Relaxed surfaces of MgAg2Te2 (R-3m)

Miller indices refer to the conventional cell with roughly a = 4.3 Å, c = 21.8 Å. A slab's termination, or an adsorbate's site, needn't be the most stable one. Unless it was free, the lattice is the bulk crystal's, which may come from another functional.

A (01-15) slab (10 Ag, 5 Mg and 10 Te atoms), relaxed in r2SCAN+rVV10:
25
Lattice="4.4324 0 0 2.2162 9.7508 0 0 0 27.8826" pbc="T T F"
Te 4.432 9.637 7.063
Ag 4.432 1.111 8.116
Mg 4.432 7.217 8.535
Ag 2.216 2.7 8.736
Te 4.432 4.372 8.86
Ag 2.216 0.113 9.885
Te 2.216 7.551 10.229
Mg 2.216 4.685 10.991
Ag 4.432 0.01 11.932
Te 2.216 1.919 11.934
Ag 2.216 6.908 13.037
Te 4.432 5.028 13.074
Mg 4.432 2.195 13.941
Ag 4.432 7.233 14.846
Te 2.216 9.113 14.808
Te 2.216 2.471 15.949
Ag 4.432 4.38 15.951
Mg 4.432 9.456 16.891
Te 4.432 6.59 17.654
Ag 2.216 4.277 17.998
Te 4.432 0.018 19.023
Ag 2.216 1.691 19.147
Mg 2.216 6.924 19.348
Ag 4.432 3.279 19.766
Te 2.216 4.504 20.82

A (10-14) slab (10 Ag, 5 Mg and 10 Te atoms), relaxed in r2SCAN+rVV10:
25
Lattice="4.4324 0 0 0 8.9634 0 0 0 29.9151" pbc="T T F"
Ag 0 6.772 7.918
Te 0 0.416 8.355
Te 0 4.248 8.632
Mg 2.216 2.521 8.793
Ag 2.216 0.136 10.289
Ag 0 7.473 10.593
Mg 0 4.533 11.548
Te 2.216 2.573 11.731
Te 2.216 6.57 11.977
Ag 2.216 0.218 13.305
Ag 0 2.123 13.537
Te 0 4.77 14.745
Mg 2.216 6.772 14.958
Te 0 8.773 15.17
Ag 0 2.457 16.378
Ag 2.216 4.362 16.61
Te 2.216 6.973 17.938
Te 2.216 2.007 18.184
Mg 0 0.047 18.367
Ag 0 6.07 19.323
Ag 2.216 4.443 19.626
Mg 2.216 2.058 21.122
Te 0 0.331 21.283
Te 0 4.164 21.56
Ag 0 6.771 21.997

A (10-11) slab (8 Ag, 4 Mg and 8 Te atoms), relaxed in r2SCAN+rVV10:
20
Lattice="4.4324 0 0 -2.2162 7.469 0 0 0 27.7324" pbc="T T F"
Te 0 5.745 7.084
Ag 0 3.153 8.096
Mg 2.216 7.329 8.25
Ag 2.216 4.666 8.746
Te 2.216 1.734 9.085
Te 2.216 6.382 11.063
Ag 2.216 3.546 11.398
Mg 2.216 0.657 11.97
Ag 0 5.178 12.498
Te 0 2.408 12.939
Te 0 7.034 14.794
Ag 0 4.264 15.234
Mg 0 1.316 15.762
Ag 2.216 5.896 16.334
Te 2.216 3.06 16.669
Te 0 0.238 18.647
Ag 2.216 4.776 18.986
Mg 2.216 2.113 19.482
Ag 0 6.289 19.636
Te 0 3.697 20.648

A (11-20) slab (12 Ag, 6 Mg and 12 Te atoms), relaxed in r2SCAN+rVV10:
30
Lattice="7.7908 0 0 -2.5217 7.2512 0 0 0 25.481" pbc="T T F"
Te 5.544 1.765 6.836
Te -0.275 5.486 6.836
Ag 2.827 0.849 7.515
Ag 2.442 6.402 7.515
Mg 0 0 7.711
Mg -1.261 3.626 8.806
Ag 4.051 2.456 9.345
Ag 1.218 4.795 9.345
Te 1.153 1.909 9.472
Te 4.116 5.342 9.472
Te 5.535 1.862 11.622
Te -0.266 5.389 11.622
Mg 0 0 11.654
Ag 2.826 0.976 11.677
Ag 2.443 6.275 11.677
Ag 3.704 2.65 13.804
Mg -1.261 3.626 13.827
Ag 1.565 4.601 13.804
Te 0.995 1.764 13.859
Te 4.274 5.487 13.859
Te 5.377 1.716 16.01
Te -0.108 5.535 16.01
Ag 2.479 1.17 16.136
Ag 2.79 6.081 16.136
Mg 0 0 16.675
Mg -1.261 3.626 17.77
Ag 3.703 2.777 17.966
Ag 1.566 4.475 17.966
Te 0.986 1.86 18.645
Te 4.283 5.391 18.645

A (11-26) slab (12 Ag, 6 Mg and 12 Te atoms), relaxed in r2SCAN+rVV10 with the first 12 atoms held:
30
Lattice="7.6772 0 0 2.5591 8.5904 0 0 0 26.0795" pbc="T T F"
Te 5.118 3.065 10.997
Te 6.398 7.84 11.286
Ag 2.559 4.274 11.725
Mg 6.398 0.586 12.091
Ag 5.118 5.488 12.456
Te 1.28 1.922 12.895
Te 2.559 6.697 13.184
Ag 6.398 3.131 13.623
Mg 5.118 8.033 13.989
Ag 8.957 4.344 14.355
Te 5.118 0.778 14.794
Te 6.398 5.553 15.083
Te 5.83 5.085 6.918
Ag 3.456 4.339 7.679
Ag 4.259 6.956 8.292
Mg 6.588 2.906 8.577
Te 7.663 0.284 9.134
Te 1.357 4.091 9.197
Ag 6.309 5.631 9.687
Mg 2.291 1.536 10.315
Ag 8.986 6.647 10.449
Ag 2.529 1.972 15.63
Mg 9.224 7.083 15.765
Ag 5.206 2.987 16.393
Te 2.482 4.527 16.882
Te 3.853 8.335 16.946
Mg 4.928 5.712 17.503
Ag 7.256 1.662 17.788
Ag 8.06 4.28 18.4
Te 5.686 3.534 19.161

A (11-23) slab (24 Ag, 12 Mg and 24 Te atoms), relaxed in r2SCAN+rVV10:
60
Lattice="7.6772 0 0 -2.5591 15.3701 0 0 0 27.1323" pbc="T T F"
Te 3.19 6.102 7.361
Te 2.374 13.767 7.577
Mg 4.544 15.347 7.983
Ag 5.631 6.391 8.31
Ag 4.858 12.675 8.537
Ag 4.184 3.89 8.632
Te 5.228 9.886 8.601
Te 6.48 2.447 8.701
Ag 2.74 11.035 8.923
Mg 2.918 8.162 9.279
Mg 4.227 0.703 9.455
Te -1.125 14.579 9.742
Te 0.049 6.927 9.824
Ag 2.498 5.449 10.163
Ag 1.398 13.155 10.233
Ag -0.034 4.233 10.627
Ag -1.247 11.754 10.619
Te 2.599 2.705 10.907
Te 1.204 10.428 11.057
Mg -1.451 8.935 11.253
Mg 0.006 1.363 11.382
Te 3.786 7.452 11.954
Te 2.654 15.132 11.955
Ag 6.407 6.169 12.31
Ag 5.208 13.798 12.266
Ag 3.895 4.726 12.604
Ag 2.607 12.401 12.708
Te 6.434 3.405 13.097
Te 5.111 11.089 13.127
Mg 3.86 1.935 13.51
Mg 2.538 9.584 13.622
Te 1.287 0.431 14.005
Te -0.036 8.115 14.036
Ag 1.231 14.489 14.424
Ag 2.503 6.793 14.528
Ag -0.01 5.351 14.823
Ag -1.369 13.091 14.866
Te 2.612 4.068 15.178
Te 1.185 11.758 15.177
Mg -1.285 10.157 15.751
Mg 0.172 2.584 15.879
Te 5.194 1.092 16.076
Te 3.798 8.815 16.225
Ag 6.432 7.287 16.505
Ag 5.086 15.136 16.514
Ag 2.441 13.735 16.899
Ag 3.9 6.071 16.97
Te 6.348 4.593 17.309
Te 4.964 12.31 17.39
Mg 2.17 10.816 17.678
Mg 3.479 3.358 17.853
Ag 3.658 0.485 18.21
Te -0.083 9.072 18.431
Te 1.169 1.633 18.531
Ag 2.214 7.63 18.5
Ag -1.02 14.215 18.595
Ag 0.767 5.129 18.822
Mg -0.705 11.543 19.15
Te 1.464 13.123 19.555
Te 3.207 5.417 19.771
